Relaxed surfaces of BaYTlSi3O9 (P-1)

Miller indices refer to the conventional cell with roughly a = 7.0 Å, b = 9.9 Å, c = 6.9 Å, alpha = 67.1°, beta = 102.0°, gamma = 97.6°. A slab's termination, or an adsorbate's site, needn't be the most stable one. Unless it was free, the lattice is the bulk crystal's, which may come from another functional.

A (010) slab (4 Ba, 36 O, 12 Si, 4 Tl and 4 Y atoms), relaxed in r2SCAN:
60
Lattice="6.9493 0 0 -1.4902 6.8406 0 0 0 32.1346" pbc="T T F"
O 3.296 1.461 8.138
O 5.174 3.46 8.15
Tl 4.462 6.155 8.078
O 0.286 6.011 8.229
Y 0.36 3.814 8.6
Si 2.034 0.637 8.826
O 0.718 1.588 8.84
Si 3.829 2.881 8.804
O 2.602 3.944 8.837
O 2.502 0.466 10.428
O 4.161 2.49 10.402
O 4.99 5.693 10.746
O 0.099 3.964 10.764
Si 3.379 1.452 11.442
Ba -0.105 1.375 11.547
Ba 2.601 4.888 11.489
Si -0.943 4.85 11.629
O 4.447 0.574 12.228
O 2.372 2.294 12.386
O -0.061 5.873 12.596
O 5.184 3.894 12.725
O 1.788 4.746 14.15
O -0.158 2.403 14.204
Si 0.489 5.71 14.16
Si 5.611 3.496 14.294
Y 2.051 2.516 14.623
O 2.255 0.314 14.777
Tl 3.679 6.83 14.773
O -0.747 4.908 14.919
O 4.313 3.027 15.148
O 1.973 2.763 16.987
O 0.084 0.882 17.215
O 4.031 5.475 17.357
Tl 1.116 5.8 17.361
Y 4.234 3.274 17.511
Si 0.675 2.294 17.84
O -0.506 3.387 17.931
Si 5.797 0.08 17.975
O 4.497 1.044 17.985
O 1.102 1.895 19.409
O 4.856 6.757 19.538
O 3.913 3.496 19.749
O 1.838 5.216 19.907
Si 0.279 0.939 20.506
Ba 3.685 0.902 20.646
Ba -0.558 4.414 20.588
Si 2.906 4.337 20.692
O 1.296 0.097 21.389
O 6.186 1.826 21.371
O 2.125 3.3 21.732
O 3.783 5.324 21.707
O 3.683 1.846 23.298
Si 2.457 2.908 23.331
O 5.568 4.202 23.295
Si 4.251 5.152 23.308
Y 5.925 1.976 23.535
O 4.509 6.62 23.906
O 1.112 2.33 23.985
O 2.99 4.329 23.996
Tl 0.333 6.475 24.056
